Relaxed structures: Fm-3m NaCl(100) on P42/nmc HfO2(001)

4 cells of NaCl(100) on 5 of HfO2(001), with [01-1] along [120]; the film is strained by +1.5% and +1.5% in the plane and −0.4% along its normal. The learned potential PET-MAD placed the film on the substrate, for up to three pairs of terminations. DFT then relaxed up to 6 Å on each side of the interface, with the rest of the substrate held and the rest of the film rigid, and the same atoms of each slab alone.

The interface (28 Cl, 35 Hf, 28 Na and 70 O atoms), relaxed in r2SCAN+rVV10:
161
Lattice="3.5642 7.1284 0 -7.1284 3.5642 0 0 0 50.4" pbc="T T F"
O -5.373 3.572 6.845
O -1.809 3.572 6.845
O 1.755 3.572 6.845
O -1.809 7.136 6.845
O 1.755 7.136 6.845
Hf -1.805 1.789 7.789
Hf -5.369 5.354 7.789
Hf -1.805 5.354 7.789
Hf 1.76 5.354 7.789
Hf -1.805 8.918 7.789
O -0.022 1.791 8.723
O -3.586 5.355 8.723
O -0.022 5.355 8.723
O -3.586 8.92 8.723
O -0.022 8.92 8.723
O -5.367 3.571 9.454
O -1.803 3.571 9.454
O 1.761 3.571 9.454
O -1.803 7.135 9.454
O 1.761 7.135 9.454
Hf -3.588 3.565 10.427
Hf -0.024 3.565 10.427
Hf -3.588 7.129 10.427
Hf -0.024 7.129 10.427
Hf 3.541 7.129 10.427
O -0.004 1.783 11.426
O -3.569 5.347 11.426
O -0.004 5.347 11.426
O -3.569 8.911 11.426
O -0.004 8.911 11.426
O -5.345 3.564 12.024
O -1.78 3.564 12.024
O -5.345 7.129 12.024
O -1.78 7.129 12.024
O 1.784 7.129 12.024
Hf -1.782 1.782 13.037
Hf -5.346 5.346 13.037
Hf -1.782 5.346 13.037
Hf 1.782 5.346 13.037
Hf -1.782 8.911 13.037
O -3.564 1.782 14.075
O 0 1.782 14.075
O -3.564 5.346 14.075
O 0 5.346 14.075
O -3.564 8.911 14.075
O -5.346 3.564 14.575
O -1.782 3.564 14.575
O 1.782 3.564 14.575
O -1.782 7.128 14.575
O 1.782 7.128 14.575
Hf 0 0 15.613
Hf -3.564 3.564 15.613
Hf 0 3.564 15.613
Hf -3.564 7.128 15.613
Hf 0 7.128 15.613
O -3.564 1.782 16.652
O 0 1.782 16.652
O -3.564 5.346 16.652
O 0 5.346 16.652
O -3.564 8.911 16.652
O -5.346 3.564 17.151
O -1.782 3.564 17.151
O 1.782 3.564 17.151
O -1.782 7.128 17.151
O 1.782 7.128 17.151
Hf -1.782 1.782 18.189
Hf -5.346 5.346 18.189
Hf -1.782 5.346 18.189
Hf 1.782 5.346 18.189
Hf -1.782 8.911 18.189
O -3.564 1.814 19.197
O 0 1.795 19.192
O 0.002 5.342 19.21
O -3.562 5.368 19.203
O -3.568 8.93 19.199
O -5.351 3.579 19.76
O -1.805 3.565 19.794
O 1.771 3.601 19.837
O 1.765 7.109 19.842
O -1.78 7.151 19.768
Hf -3.58 3.552 20.812
Hf -0.026 3.59 20.785
Hf -0.026 7.038 20.822
Hf -3.533 7.173 20.783
Hf -3.533 10.661 20.76
O -0.175 1.772 21.736
O -0.428 5.302 21.727
O -3.532 8.931 21.748
O -3.771 5.405 21.754
O -0.09 8.841 21.753
O -5.398 3.572 22.437
O -2.124 3.541 22.526
O -1.966 7.131 22.506
O 1.541 3.725 22.635
O 1.526 6.927 22.647
Hf -1.935 1.712 23.345
Hf -5.549 5.382 23.331
Hf -2.071 5.347 23.409
Hf -1.85 8.914 23.394
Hf 1.599 5.326 23.838
O -0.171 1.725 24.276
O -0.381 5.201 24.41
O -3.877 5.471 24.399
O -0.062 8.789 24.4
O -3.54 9.046 24.401
Cl 1.601 5.329 26.529
Cl -1.974 7.119 26.808
Na 0.569 8.159 26.849
Na -2.901 9.822 26.839
Na -1.052 4.438 26.858
Na -4.53 6.096 26.85
Cl -3.766 3.564 27.029
Cl -0.211 1.787 27.172
Na -1.983 7.126 29.641
Na -3.765 3.56 29.707
Cl -1.063 4.489 29.681
Na 1.584 5.343 29.719
Cl -4.641 6.275 29.676
Cl 0.675 7.974 29.677
Cl -2.9 9.763 29.675
Na -0.201 1.779 29.767
Cl -0.2 1.779 32.467
Cl -3.765 3.561 32.467
Na -1.091 4.452 32.467
Cl 1.582 5.343 32.467
Na -4.656 6.234 32.467
Cl -1.982 7.125 32.467
Na 0.691 8.016 32.467
Na -2.874 9.798 32.467
Na -0.2 1.779 35.232
Na -3.765 3.561 35.232
Cl -1.091 4.452 35.232
Na 1.582 5.343 35.232
Cl -4.656 6.234 35.232
Na -1.982 7.125 35.232
Cl 0.691 8.016 35.232
Cl -2.874 9.798 35.232
Cl -0.2 1.779 37.997
Cl -3.765 3.561 37.997
Na -1.091 4.452 37.997
Cl 1.582 5.343 37.997
Na -4.656 6.234 37.997
Cl -1.982 7.125 37.997
Na 0.691 8.016 37.997
Na -2.874 9.798 37.997
Na -0.189 1.787 40.781
Na -3.753 3.569 40.781
Cl -1.091 4.453 40.75
Na 1.593 5.351 40.781
Cl -4.655 6.235 40.75
Na -1.971 7.133 40.781
Cl 0.691 8.017 40.75
Cl -2.873 9.799 40.75
Na -1.089 4.455 43.475
Na -4.654 6.237 43.475
Na 0.693 8.019 43.475
Na -2.871 9.801 43.475
Cl -0.199 1.779 43.578
Cl -3.763 3.561 43.578
Cl 1.583 5.344 43.578
Cl -1.981 7.126 43.578

The strained slab of Fm-3m NaCl(100) alone (28 Cl and 28 Na atoms), relaxed in r2SCAN+rVV10:
56
Lattice="3.5642 7.1284 0 -7.1284 3.5642 0 0 0 30.24" pbc="T T F"
Cl -0.195 1.776 6.78
Cl -3.76 3.547 6.778
Cl 1.581 5.343 6.776
Cl -1.985 7.119 6.776
Na -1.091 4.452 6.88
Na -4.653 6.228 6.88
Na 0.696 8.024 6.876
Na -2.873 9.795 6.878
Na -0.2 1.776 9.568
Na -3.763 3.562 9.563
Cl -1.09 4.45 9.6
Na 1.579 5.344 9.563
Cl -4.655 6.232 9.6
Na -1.978 7.126 9.561
Cl 0.689 8.015 9.598
Cl -2.877 9.798 9.6
Cl -0.202 1.776 12.353
Cl -3.766 3.558 12.353
Na -1.093 4.449 12.353
Cl 1.581 5.34 12.353
Na -4.657 6.231 12.353
Cl -1.984 7.122 12.353
Na 0.689 8.013 12.353
Na -2.875 9.795 12.353
Na -0.202 1.776 15.118
Na -3.766 3.558 15.118
Cl -1.093 4.449 15.118
Na 1.581 5.34 15.118
Cl -4.657 6.231 15.118
Na -1.984 7.122 15.118
Cl 0.689 8.013 15.118
Cl -2.875 9.795 15.118
Cl -0.202 1.776 17.884
Cl -3.766 3.558 17.884
Na -1.093 4.449 17.884
Cl 1.581 5.34 17.884
Na -4.657 6.231 17.884
Cl -1.984 7.122 17.884
Na 0.689 8.013 17.884
Na -2.875 9.795 17.884
Cl -1.092 4.45 20.637
Cl -4.656 6.232 20.637
Cl 0.69 8.014 20.637
Cl -2.874 9.796 20.637
Na -0.19 1.784 20.668
Na -3.754 3.566 20.668
Na 1.592 5.348 20.668
Na -1.972 7.13 20.668
Na -1.09 4.452 23.362
Na -4.655 6.234 23.362
Na 0.692 8.016 23.362
Na -2.872 9.798 23.362
Cl -0.2 1.776 23.464
Cl -3.764 3.558 23.464
Cl 1.582 5.341 23.464
Cl -1.982 7.123 23.464
